Computed properties of SrAlBi2 (P4/mmm)

SrAlBi2 was modelled from SrInBi2 (P4/mmm; itself a constructed crystal) by replacing In by Al.

How was it computed?
Structure relaxed by r2SCAN in our DFT code. Relaxed separately: the hybrid HSE06 (our DFT code), PBEsol (our DFT code) and the hybrid HISS+SOC (our DFT code).

Computing times, on virtual CPUs of a shared AMD EPYC server
Method | k-points | One run
r2SCAN (our DFT code) | 7×7×7 | 22 s on 1 CPU
r2SCAN (VASP) | 7×7×7 | not given
PBEsol (our DFT code) | 7×7×7 | 15 s on 1 CPU
mTASK (VASP) | 7×7×7 | not given
r2SCAN+D4 (our DFT code) | 7×7×7 | 14 s on 1 CPU
HSE06 (our DFT code) | 7×7×7 | 35 s on 4 CPUs
HISS+SOC (our DFT code) | 7×7×7 | 93 s on 12 CPUs
RPA@r2SCAN (VASP) | n/a | not given
One run is the wall time to compute the 4-atom cell from scratch, at fixed geometry with those k-points, plus any analysis of its bands, orbitals and charges, which differs between methods. The RPA's time for a cell covers about twenty starts of its program, on the primitive cell and several k-meshes, which count as one run.

A machine-learned potential finds that this structure, once disturbed, distorts and gains at least 16 meV per atom. HSE06 tends to make a metal's bands too wide and its moments too large, so a GGA is often nearer to measurement. HISS+SOC tends to make a metal's bands too wide and its moments too large, so a GGA is often nearer to measurement. HISS is a doubly range-separated hybrid on PBE, with exact exchange only at middle range. The density of states is a broadened average over interpolated bands, and can be 20% or more from the value at the Fermi level itself.

Where are the atoms?
{"space_group": "P4/mmm (No. 123)", "abc_angstrom": [4.973, 4.973, 4.787], "angles": [90, 90, 90], "sites": [["Sr", "1a", 0, 0, 0], ["Al", "1c", 0.5, 0.5, 0], ["Bi", "2e", 0, 0.5, 0.5]]}

What does the calculation predict?
Property | r2SCAN | HSE06 | PBEsol | HISS+SOC
Formation energy (eV/atom) | −0.292 | −0.299 | −0.326 | n/a
Volume per atom (Å³) | 29.59 | 29.34 | 28.33 | 29.77
Bulk modulus (GPa) | n/a | n/a | 45 | n/a
Density of states within 0.4 eV of E_F (states/eV per atom) | 0.41 | 0.35 | 0.43 | 0.36
Shear modulus (GPa) | n/a | n/a | 21 | n/a
Debye temperature from elasticity (K) | n/a | n/a | 180 | n/a

It has no band gap in r2SCAN, and the states at the Fermi level are mainly Bi p. It has none in HSE06 or HISS+SOC either.

What is known of its stability?
At 0 K, PBEsol finds it unstable, with imaginary vibration at the zone centre (down to 61i cm⁻¹). The RPA's numerical error is about 5 meV per atom in a crystal with a clear gap and 15 in one without, or at times three times that, so it doesn't resolve smaller differences. In RPA@r2SCAN (VASP), at the r2SCAN geometry, this crystal's formation energy from the elements is −0.330 eV/atom.